Relaxed structures from a DFT study of Co substituting for Si at the Σ9 (221)[1-10] symmetric tilt grain boundary in fluorite CoSi2

They can include metastable forms and reference structures, such as a clean host or a free molecule. Learned potentials proposed many of the starting structures, and made any amorphous part.

A periodic cell (Co85Si167), relaxed in r2SCAN with the first 42 atoms held:
252
Lattice="11.276 0 0 0 11.276 0 0 0 24.9794" pbc="T T T"
Si 0.94 6.16 0.242
Si 4.698 6.16 0.242
Si 8.457 6.16 0.242
Co 2.819 4.987 0.597
Co 6.578 4.987 0.597
Co 10.336 4.987 0.597
Si 0.94 3.656 0.816
Si 4.698 3.656 0.816
Si 8.457 3.656 0.816
Si 2.819 9.243 1.074
Si 6.578 9.243 1.074
Si 10.336 9.243 1.074
Co 0.94 8.095 1.354
Co 4.698 8.095 1.354
Co 8.457 8.095 1.354
Si 2.819 6.859 1.876
Si 6.578 6.859 1.876
Si 10.336 6.859 1.876
Si 0.94 1.265 1.994
Si 4.698 1.265 1.994
Si 8.457 1.265 1.994
Si 0.94 6.903 22.986
Si 4.698 6.903 22.986
Si 8.457 6.903 22.986
Si 2.819 1.221 23.104
Si 6.578 1.221 23.104
Si 10.336 1.221 23.104
Co 0.94 2.457 23.626
Co 4.698 2.457 23.626
Co 8.457 2.457 23.626
Si 2.819 3.605 23.905
Si 6.578 3.605 23.905
Si 10.336 3.605 23.905
Si 0.94 9.294 24.164
Si 4.698 9.294 24.164
Si 8.457 9.294 24.164
Co 2.819 10.625 24.382
Co 6.578 10.625 24.382
Co 10.336 10.625 24.382
Si 0.94 0.522 24.738
Si 4.698 0.522 24.738
Si 8.457 0.522 24.738
Co 2.82 0.003 2.099
Co 6.577 0.004 2.099
Co 10.337 0.002 2.106
Si 2.816 4.386 2.749
Si 0.939 9.984 2.728
Si 4.697 9.985 2.717
Si 8.457 9.985 2.714
Si 6.578 4.383 2.75
Si 10.333 4.385 2.75
Co 0.936 3.138 3.109
Co 4.696 3.136 3.112
Co 8.458 3.133 3.116
Si 2.816 1.871 3.571
Si 6.577 1.874 3.573
Si 10.338 1.867 3.588
Si 0.937 7.515 3.624
Si 4.694 7.506 3.617
Si 8.453 7.503 3.616
Co 2.814 6.273 4.07
Co 6.572 6.27 4.073
Co 10.336 6.274 4.071
Si 2.815 10.668 4.406
Si 6.575 10.669 4.406
Si 10.333 10.67 4.415
Si 0.936 5.005 4.5
Si 4.695 5.006 4.501
Si 8.454 5.009 4.494
Co 0.937 9.435 4.915
Co 4.696 9.424 4.889
Co 8.453 9.421 4.884
Si 0.931 2.535 5.352
Si 4.68 2.526 5.355
Si 8.461 2.527 5.364
Si 2.817 8.159 5.383
Si 6.573 8.159 5.382
Si 10.332 8.161 5.381
Co 2.792 1.255 5.76
Co 6.567 1.266 5.762
Co 10.351 1.251 5.792
Si 4.697 0.009 6.225
Si 8.452 0.016 6.21
Si 2.81 5.631 6.256
Si 6.567 5.645 6.273
Si 10.341 5.643 6.266
Si 0.927 11.259 6.311
Co 0.938 4.382 6.732
Co 4.682 4.38 6.73
Co 8.458 4.397 6.718
Si 2.809 3.119 7.144
Si 6.579 3.135 7.112
Si 10.329 3.124 7.14
Si 0.935 8.788 7.127
Si 4.69 8.786 7.105
Si 8.451 8.773 7.094
Co 2.813 7.492 7.582
Co 6.567 7.525 7.603
Co 10.337 7.521 7.589
Si 2.81 0.663 7.91
Si 10.335 0.636 8.014
Si 6.568 0.662 7.984
Si 0.936 6.257 8.072
Si 4.694 6.268 8.065
Si 8.459 6.283 8.063
Co 8.43 10.667 8.402
Co 4.66 10.678 8.454
Co 0.956 10.643 8.583
Si 2.808 9.348 8.848
Si 10.306 9.435 8.839
Si 0.939 3.767 8.92
Si 4.68 3.793 8.919
Si 8.465 3.822 8.914
Si 6.572 9.428 8.872
Co 2.797 2.453 9.415
Co 10.318 2.527 9.394
Co 6.596 2.574 9.362
Si 4.788 1.334 9.711
Si 8.438 1.284 9.718
Si 0.844 1.272 9.802
Si 6.579 6.95 9.773
Si 2.803 6.956 9.775
Si 10.382 6.984 9.77
Co 2.872 0.054 10.155
Co 0.951 5.633 10.383
Co 4.662 5.672 10.354
Co 8.491 5.713 10.362
Si 2.812 4.361 10.496
Si 10.34 4.408 10.486
Si 6.585 4.454 10.493
Si 4.795 10.019 10.632
Si 8.465 10.079 10.601
Co 2.768 8.932 11.096
Co 10.496 8.964 11.074
Co 6.623 8.796 11.162
Si 0.976 7.667 11.408
Si 4.646 7.703 11.414
Si 8.604 7.75 11.414
Si 10.365 1.931 11.665
Si 2.789 1.993 11.715
Si 6.556 2.043 11.666
Co 4.679 0.67 11.831
Co 0.959 0.382 11.851
Co 8.396 0.698 11.863
Si 6.565 10.781 12.245
Si 10.192 10.789 12.291
Si 2.92 10.702 12.423
Si 2.846 5.116 12.723
Si 6.619 5.12 12.741
Si 10.381 5.117 12.719
Co 0.976 6.281 13.085
Co 4.712 6.3 13.075
Co 8.511 6.32 13.062
Si 2.837 7.642 13.304
Si 6.604 7.601 13.3
Si 10.393 7.632 13.305
Si 0.953 1.909 13.474
Si 4.732 2.025 13.541
Si 8.475 2.045 13.552
Co 2.811 3.14 13.795
Co 10.39 3.146 13.783
Co 6.597 3.185 13.862
Si 4.7 4.408 14.346
Si 8.501 4.419 14.335
Si 0.964 4.389 14.352
Si 6.612 9.982 14.452
Si 10.397 9.993 14.498
Co 4.714 11.243 14.528
Co 8.508 11.25 14.519
Si 2.837 9.985 14.598
Co 0.988 11.251 14.66
Si 2.844 1.293 15.204
Si 6.604 1.269 15.182
Si 10.378 1.284 15.19
Si 0.969 6.863 15.242
Si 4.73 6.874 15.233
Si 8.489 6.881 15.227
Co 2.847 8.103 15.632
Co 6.61 8.129 15.595
Co 10.369 8.126 15.606
Si 8.489 9.397 16.049
Si 2.84 3.759 16.081
Si 6.604 3.768 16.101
Si 10.362 3.757 16.071
Si 0.96 9.371 16.108
Si 4.739 9.382 16.068
Co 8.487 4.995 16.542
Co 0.96 4.982 16.558
Co 4.719 4.989 16.55
Si 0.964 0.603 16.924
Si 4.723 0.597 16.882
Si 8.483 0.598 16.873
Si 2.838 6.242 17.002
Si 6.602 6.257 16.982
Si 10.363 6.255 16.988
Co 6.601 1.84 17.352
Co 2.851 1.855 17.369
Co 10.351 1.854 17.36
Si 6.601 8.737 17.843
Si 0.959 3.105 17.872
Si 4.725 3.111 17.874
Si 8.474 3.114 17.868
Si 2.839 8.735 17.865
Si 10.354 8.739 17.852
Co 4.72 10.009 18.246
Co 8.473 10.012 18.237
Co 0.957 10.007 18.275
Si 4.715 5.629 18.747
Si 8.474 5.63 18.742
Si 2.839 11.264 18.712
Si 6.596 11.262 18.711
Si 10.35 11.265 18.71
Si 0.955 5.629 18.753
Co 2.834 6.88 19.222
Co 6.593 6.884 19.209
Co 10.35 6.885 19.212
Si 2.835 2.505 19.587
Si 6.592 2.501 19.576
Si 10.346 2.505 19.581
Si 0.953 8.149 19.631
Si 4.713 8.153 19.621
Si 8.47 8.156 19.617
Co 0.951 3.76 20.089
Co 4.714 3.764 20.091
Co 8.465 3.765 20.087
Si 0.948 10.636 20.487
Si 4.708 10.635 20.472
Si 8.465 10.635 20.468
Si 2.83 5.011 20.568
Si 6.588 5.017 20.565
Si 10.344 5.014 20.562
Co 2.828 0.624 20.907
Co 6.586 0.623 20.905
Co 10.341 0.625 20.905
Si 0.946 1.853 21.366
Si 4.706 1.855 21.365
Si 8.461 1.857 21.364
Si 2.824 7.503 21.405
Si 6.583 7.503 21.399
Si 10.341 7.503 21.401
Co 0.943 8.77 21.873
Co 4.703 8.77 21.866
Co 8.462 8.771 21.864
Si 2.824 10.017 22.233
Si 6.582 10.017 22.232
Si 10.339 10.018 22.232
Si 0.943 4.34 22.258
Si 4.704 4.342 22.259
Si 8.46 4.342 22.256
Co 2.821 5.637 22.874
Co 6.58 5.639 22.873
Co 10.338 5.637 22.87

A periodic cell (Co85Si167), relaxed in r2SCAN with the first 42 atoms held:
252
Lattice="11.276 0 0 0 11.276 0 0 0 24.9794" pbc="T T T"
Si 0.94 6.16 0.242
Si 4.698 6.16 0.242
Si 8.457 6.16 0.242
Co 2.819 4.987 0.597
Co 6.578 4.987 0.597
Co 10.336 4.987 0.597
Si 0.94 3.656 0.816
Si 4.698 3.656 0.816
Si 8.457 3.656 0.816
Si 2.819 9.243 1.074
Si 6.578 9.243 1.074
Si 10.336 9.243 1.074
Co 0.94 8.095 1.354
Co 4.698 8.095 1.354
Co 8.457 8.095 1.354
Si 2.819 6.859 1.876
Si 6.578 6.859 1.876
Si 10.336 6.859 1.876
Si 0.94 1.265 1.994
Si 4.698 1.265 1.994
Si 8.457 1.265 1.994
Si 0.94 6.903 22.986
Si 4.698 6.903 22.986
Si 8.457 6.903 22.986
Si 2.819 1.221 23.104
Si 6.578 1.221 23.104
Si 10.336 1.221 23.104
Co 0.94 2.457 23.626
Co 4.698 2.457 23.626
Co 8.457 2.457 23.626
Si 2.819 3.605 23.905
Si 6.578 3.605 23.905
Si 10.336 3.605 23.905
Si 0.94 9.294 24.164
Si 4.698 9.294 24.164
Si 8.457 9.294 24.164
Co 2.819 10.625 24.382
Co 6.578 10.625 24.382
Co 10.336 10.625 24.382
Si 0.94 0.522 24.738
Si 4.698 0.522 24.738
Si 8.457 0.522 24.738
Co 2.82 0.003 2.101
Co 6.578 0.004 2.103
Co 10.338 0.003 2.098
Si 0.941 9.983 2.723
Si 4.7 9.984 2.716
Si 8.457 9.984 2.717
Si 2.824 4.392 2.753
Si 6.576 4.388 2.752
Si 10.335 4.391 2.751
Co 0.943 3.143 3.105
Co 4.7 3.139 3.113
Co 8.455 3.141 3.108
Si 2.821 1.877 3.569
Si 6.578 1.874 3.577
Si 10.338 1.881 3.553
Si 0.941 7.516 3.624
Si 4.702 7.504 3.618
Si 8.456 7.506 3.62
Co 2.822 6.28 4.077
Co 6.579 6.268 4.081
Co 10.336 6.277 4.074
Si 2.826 10.671 4.407
Si 6.581 10.671 4.409
Si 10.338 10.675 4.404
Si 0.943 5.015 4.498
Si 4.697 5.006 4.513
Si 8.458 5.006 4.51
Co 0.943 9.437 4.908
Co 4.704 9.423 4.888
Co 8.461 9.427 4.891
Si 0.951 2.541 5.347
Si 4.703 2.53 5.359
Si 8.459 2.535 5.35
Si 2.823 8.166 5.391
Si 6.581 8.158 5.384
Si 10.343 8.165 5.384
Co 10.341 1.279 5.731
Co 2.829 1.265 5.756
Co 6.587 1.264 5.773
Si 0.953 0.025 6.242
Si 4.704 0.013 6.227
Si 8.465 0.014 6.232
Si 6.577 5.628 6.283
Si 10.34 5.648 6.266
Si 2.818 5.659 6.278
Co 0.942 4.394 6.721
Co 4.678 4.371 6.746
Co 8.474 4.37 6.742
Si 6.573 3.126 7.138
Si 10.353 3.118 7.147
Si 0.957 8.848 7.135
Si 4.706 8.773 7.1
Si 8.46 8.785 7.102
Si 2.803 3.101 7.155
Co 2.811 7.549 7.614
Co 6.587 7.522 7.6
Co 10.361 7.524 7.596
Si 10.37 0.686 7.899
Si 2.856 0.63 7.966
Si 6.588 0.641 7.997
Si 0.952 6.268 8.07
Si 4.694 6.268 8.061
Si 8.47 6.268 8.056
Co 4.726 10.649 8.428
Co 8.498 10.676 8.453
Co 0.942 10.764 8.511
Si 10.353 9.369 8.831
Si 4.633 3.717 8.926
Si 8.5 3.743 8.923
Si 0.934 3.8 8.905
Si 2.834 9.442 8.893
Si 6.598 9.418 8.887
Co 2.7 2.414 9.428
Co 10.433 2.421 9.43
Co 6.561 2.531 9.39
Si 8.39 1.316 9.742
Si 4.695 1.26 9.762
Si 6.579 6.921 9.766
Si 2.815 6.957 9.78
Si 10.353 6.965 9.781
Co 10.285 11.264 10.133
Co 4.667 5.624 10.323
Co 8.488 5.652 10.326
Co 0.935 5.674 10.363
Si 2.792 4.37 10.474
Si 6.58 4.427 10.476
Si 10.35 4.381 10.466
Si 1.035 10.05 10.621
Si 4.726 10.049 10.631
Si 8.397 10.006 10.645
Co 2.849 8.831 11.192
Co 6.584 8.792 11.165
Co 10.371 8.919 11.151
Si 4.709 7.632 11.415
Si 0.942 7.685 11.441
Si 8.506 7.66 11.424
Co 0.963 0.865 11.509
Si 6.624 1.967 11.694
Si 2.905 2.058 11.724
Si 10.339 2.143 11.732
Co 4.732 0.637 11.914
Co 8.578 0.638 11.867
Si 2.756 10.847 12.208
Si 6.643 10.768 12.266
Si 10.557 10.841 12.385
Si 2.825 5.06 12.727
Si 6.613 5.058 12.742
Si 10.37 5.063 12.724
Co 4.715 6.223 13.065
Co 8.492 6.247 13.07
Co 0.953 6.263 13.08
Si 2.846 7.565 13.308
Si 6.591 7.56 13.307
Si 10.353 7.596 13.297
Si 0.961 1.994 13.452
Si 4.717 1.998 13.604
Si 8.479 1.994 13.575
Co 2.828 3.141 13.87
Co 6.604 3.136 13.862
Co 10.366 3.151 13.882
Si 0.961 4.386 14.374
Si 4.717 4.374 14.37
Si 8.48 4.384 14.373
Si 2.845 9.981 14.407
Si 6.585 9.981 14.477
Si 10.329 9.961 14.496
Co 0.934 11.233 14.462
Co 4.716 11.25 14.642
Co 8.473 11.238 14.597
Si 2.809 1.248 15.194
Si 6.599 1.26 15.223
Si 10.363 1.259 15.197
Si 0.958 6.861 15.232
Si 4.711 6.861 15.215
Si 8.472 6.859 15.227
Co 2.837 8.127 15.576
Co 6.588 8.106 15.59
Co 10.35 8.107 15.6
Si 0.962 9.379 16.035
Si 2.828 3.755 16.113
Si 6.592 3.756 16.112
Si 10.356 3.761 16.12
Si 4.71 9.38 16.065
Si 8.455 9.372 16.071
Co 0.956 4.996 16.572
Co 4.708 4.991 16.56
Co 8.469 4.989 16.567
Si 0.949 0.587 16.868
Si 4.707 0.593 16.912
Si 8.469 0.589 16.901
Si 2.834 6.263 16.984
Si 6.587 6.251 16.993
Si 10.347 6.253 16.995
Co 2.815 1.832 17.366
Co 6.591 1.845 17.385
Co 10.356 1.832 17.366
Si 2.83 8.732 17.831
Si 6.584 8.731 17.839
Si 10.345 8.728 17.842
Si 0.948 3.107 17.881
Si 4.701 3.1 17.873
Si 8.473 3.1 17.878
Co 0.947 10.004 18.223
Co 4.704 9.996 18.256
Co 8.467 9.998 18.252
Si 2.826 11.25 18.713
Si 6.585 11.25 18.714
Si 10.344 11.25 18.714
Si 0.949 5.631 18.761
Si 4.705 5.629 18.753
Si 8.465 5.63 18.758
Co 2.825 6.886 19.212
Co 6.584 6.883 19.216
Co 10.344 6.883 19.218
Si 2.822 2.5 19.583
Si 6.583 2.503 19.594
Si 10.344 2.499 19.584
Si 4.704 8.148 19.626
Si 8.462 8.149 19.625
Si 0.946 8.157 19.615
Co 0.944 3.763 20.095
Co 4.7 3.76 20.09
Co 8.465 3.761 20.093
Si 0.943 10.629 20.462
Si 4.701 10.632 20.477
Si 8.46 10.631 20.475
Si 2.822 5.015 20.566
Si 6.581 5.011 20.565
Si 10.341 5.014 20.57
Co 2.82 0.619 20.904
Co 6.58 0.619 20.908
Co 10.34 0.619 20.905
Si 0.941 1.851 21.367
Si 4.698 1.851 21.365
Si 8.46 1.851 21.365
Si 2.822 7.503 21.4
Si 6.58 7.503 21.403
Si 10.339 7.503 21.404
Co 0.942 8.77 21.863
Co 4.7 8.77 21.869
Co 8.458 8.77 21.868
Si 2.819 10.016 22.232
Si 6.579 10.014 22.235
Si 10.338 10.016 22.232
Si 0.942 4.341 22.261
Si 4.7 4.34 22.258
Si 8.459 4.341 22.26
Co 2.821 5.638 22.872
Co 6.578 5.637 22.872
Co 10.337 5.638 22.875

A periodic cell (Co85Si167), relaxed in r2SCAN with the first 42 atoms held:
252
Lattice="11.276 0 0 0 11.276 0 0 0 24.9794" pbc="T T T"
Si 0.94 6.16 0.242
Si 4.698 6.16 0.242
Si 8.457 6.16 0.242
Co 2.819 4.987 0.597
Co 6.578 4.987 0.597
Co 10.336 4.987 0.597
Si 0.94 3.656 0.816
Si 4.698 3.656 0.816
Si 8.457 3.656 0.816
Si 2.819 9.243 1.074
Si 6.578 9.243 1.074
Si 10.336 9.243 1.074
Co 0.94 8.095 1.354
Co 4.698 8.095 1.354
Co 8.457 8.095 1.354
Si 2.819 6.859 1.876
Si 6.578 6.859 1.876
Si 10.336 6.859 1.876
Si 0.94 1.265 1.994
Si 4.698 1.265 1.994
Si 8.457 1.265 1.994
Si 0.94 6.903 22.986
Si 4.698 6.903 22.986
Si 8.457 6.903 22.986
Si 2.819 1.221 23.104
Si 6.578 1.221 23.104
Si 10.336 1.221 23.104
Co 0.94 2.457 23.626
Co 4.698 2.457 23.626
Co 8.457 2.457 23.626
Si 2.819 3.605 23.905
Si 6.578 3.605 23.905
Si 10.336 3.605 23.905
Si 0.94 9.294 24.164
Si 4.698 9.294 24.164
Si 8.457 9.294 24.164
Co 2.819 10.625 24.382
Co 6.578 10.625 24.382
Co 10.336 10.625 24.382
Si 0.94 0.522 24.738
Si 4.698 0.522 24.738
Si 8.457 0.522 24.738
Co 2.82 0.004 2.093
Co 6.578 0.004 2.103
Co 10.338 0.003 2.103
Si 2.818 4.388 2.746
Si 0.941 9.985 2.716
Si 4.7 9.985 2.716
Si 8.458 9.985 2.718
Si 6.581 4.39 2.751
Si 10.334 4.39 2.751
Co 0.935 3.14 3.106
Co 4.703 3.141 3.107
Co 8.458 3.137 3.113
Si 2.82 1.881 3.549
Si 6.58 1.874 3.579
Si 10.336 1.874 3.578
Si 0.942 7.509 3.617
Si 4.698 7.51 3.618
Si 8.458 7.51 3.618
Co 2.82 6.271 4.07
Co 6.579 6.279 4.075
Co 10.338 6.278 4.075
Si 2.822 10.674 4.399
Si 6.582 10.674 4.412
Si 10.338 10.674 4.411
Si 0.939 5.01 4.498
Si 4.703 5.011 4.498
Si 8.458 5.015 4.489
Co 0.944 9.427 4.888
Co 4.702 9.428 4.888
Co 8.461 9.427 4.893
Si 0.939 2.542 5.35
Si 4.708 2.542 5.351
Si 8.462 2.538 5.363
Si 2.824 8.159 5.381
Si 6.583 8.166 5.388
Si 10.339 8.165 5.387
Co 2.824 1.28 5.723
Co 6.582 1.266 5.774
Co 10.343 1.265 5.775
Si 0.939 0.011 6.225
Si 4.711 0.011 6.224
Si 8.462 0.016 6.233
Si 2.824 5.638 6.259
Si 6.579 5.664 6.276
Si 10.346 5.663 6.276
Co 0.945 4.394 6.727
Co 4.704 4.394 6.727
Co 8.463 4.411 6.71
Si 2.825 3.136 7.113
Si 6.591 3.136 7.126
Si 10.334 3.135 7.126
Si 0.948 8.79 7.101
Si 4.702 8.79 7.101
Si 8.463 8.786 7.106
Co 2.826 7.497 7.59
Co 6.575 7.546 7.612
Co 10.352 7.546 7.612
Si 2.828 0.64 7.856
Si 6.587 0.653 8.002
Si 10.344 0.654 8.003
Si 0.944 6.271 8.071
Si 4.71 6.271 8.071
Si 8.464 6.296 8.058
Co 8.466 10.662 8.44
Co 0.986 10.676 8.462
Co 4.67 10.677 8.461
Si 2.829 9.347 8.826
Si 0.954 3.788 8.919
Si 4.699 3.788 8.919
Si 8.465 3.824 8.9
Si 6.583 9.442 8.9
Si 10.349 9.442 8.901
Co 2.828 2.462 9.304
Co 6.622 2.549 9.375
Co 10.309 2.549 9.376
Si 0.892 1.358 9.713
Si 4.765 1.357 9.713
Si 8.466 1.277 9.761
Si 2.828 6.934 9.782
Si 6.583 6.972 9.785
Si 10.349 6.972 9.786
Co 2.827 0.007 10.127
Co 8.465 5.693 10.329
Co 0.957 5.665 10.363
Co 4.697 5.665 10.363
Si 2.828 4.35 10.495
Si 6.591 4.434 10.481
Si 10.34 4.436 10.481
Si 0.885 10.038 10.649
Si 4.774 10.039 10.648
Si 8.467 10.069 10.645
Co 2.83 8.902 11.12
Co 6.588 8.849 11.199
Co 10.347 8.848 11.2
Si 0.975 7.68 11.438
Si 4.686 7.68 11.437
Si 8.468 7.677 11.434
Si 6.571 2.022 11.685
Si 10.362 2.023 11.686
Co 1.052 0.729 11.835
Co 4.603 0.729 11.835
Co 8.466 0.661 11.912
Si 6.504 10.845 12.259
Si 10.427 10.846 12.258
Si 2.827 10.781 12.415
Si 2.836 5.04 12.738
Si 6.579 5.075 12.747
Si 10.37 5.076 12.747
Co 8.473 6.245 13.067
Co 0.975 6.264 13.083
Co 4.696 6.263 13.082
Si 2.835 7.606 13.296
Si 6.595 7.573 13.311
Si 10.348 7.574 13.312
Si 0.921 2.013 13.592
Si 4.748 2.012 13.592
Si 8.473 2.016 13.602
Co 2.834 3.112 13.907
Co 6.599 3.168 13.89
Co 10.346 3.169 13.889
Si 0.961 4.394 14.374
Si 4.706 4.394 14.374
Si 8.471 4.401 14.38
Si 2.836 9.945 14.542
Si 6.61 9.972 14.451
Si 10.337 9.973 14.451
Co 0.966 11.22 14.532
Co 4.705 11.22 14.532
Co 8.473 11.249 14.626
Si 2.834 1.24 15.215
Si 6.582 1.259 15.21
Si 10.361 1.26 15.209
Si 0.954 6.859 15.24
Si 4.716 6.858 15.239
Si 8.473 6.863 15.223
Co 2.834 8.093 15.624
Co 6.596 8.114 15.594
Co 10.348 8.115 15.594
Si 2.832 3.748 16.113
Si 6.595 3.761 16.127
Si 10.346 3.762 16.127
Si 0.939 9.371 16.065
Si 4.728 9.371 16.066
Si 8.471 9.381 16.069
Co 0.956 4.984 16.571
Co 4.707 4.984 16.571
Co 8.47 4.998 16.577
Si 0.948 0.584 16.891
Si 4.713 0.583 16.891
Si 8.469 0.591 16.911
Si 2.831 6.244 17.007
Si 6.587 6.255 16.995
Si 10.351 6.255 16.995
Co 2.83 1.826 17.374
Co 6.582 1.838 17.378
Co 10.353 1.838 17.378
Si 6.591 8.731 17.843
Si 10.344 8.732 17.843
Si 0.955 3.098 17.884
Si 4.703 3.098 17.884
Si 8.467 3.101 17.879
Si 2.829 8.726 17.855
Co 0.949 9.999 18.247
Co 4.708 9.999 18.247
Co 8.466 9.997 18.257
Si 2.828 11.246 18.72
Si 6.587 11.25 18.717
Si 10.344 11.25 18.717
Si 0.948 5.629 18.763
Si 4.707 5.628 18.762
Si 8.465 5.632 18.766
Co 2.827 6.88 19.226
Co 6.584 6.883 19.219
Co 10.345 6.883 19.218
Si 2.825 2.498 19.589
Si 6.583 2.501 19.592
Si 10.344 2.5 19.591
Si 8.463 8.147 19.627
Si 0.947 8.15 19.625
Si 4.705 8.15 19.625
Co 0.946 3.76 20.096
Co 4.702 3.76 20.097
Co 8.463 3.76 20.095
Si 0.944 10.63 20.474
Si 4.703 10.63 20.474
Si 8.461 10.632 20.479
Si 2.823 5.011 20.574
Si 6.581 5.012 20.569
Si 10.341 5.012 20.569
Co 2.822 0.618 20.908
Co 6.58 0.618 20.909
Co 10.34 0.618 20.909
Si 0.942 1.849 21.367
Si 4.7 1.85 21.367
Si 8.459 1.85 21.366
Si 2.822 7.504 21.407
Si 6.581 7.503 21.404
Si 10.339 7.503 21.404
Co 0.941 8.77 21.868
Co 4.701 8.77 21.869
Co 8.459 8.769 21.869
Si 2.82 10.015 22.234
Si 6.579 10.014 22.235
Si 10.337 10.014 22.235
Si 0.942 4.341 22.262
Si 4.7 4.341 22.262
Si 8.459 4.341 22.262
Co 2.82 5.639 22.877
Co 6.579 5.638 22.874
Co 10.337 5.638 22.874
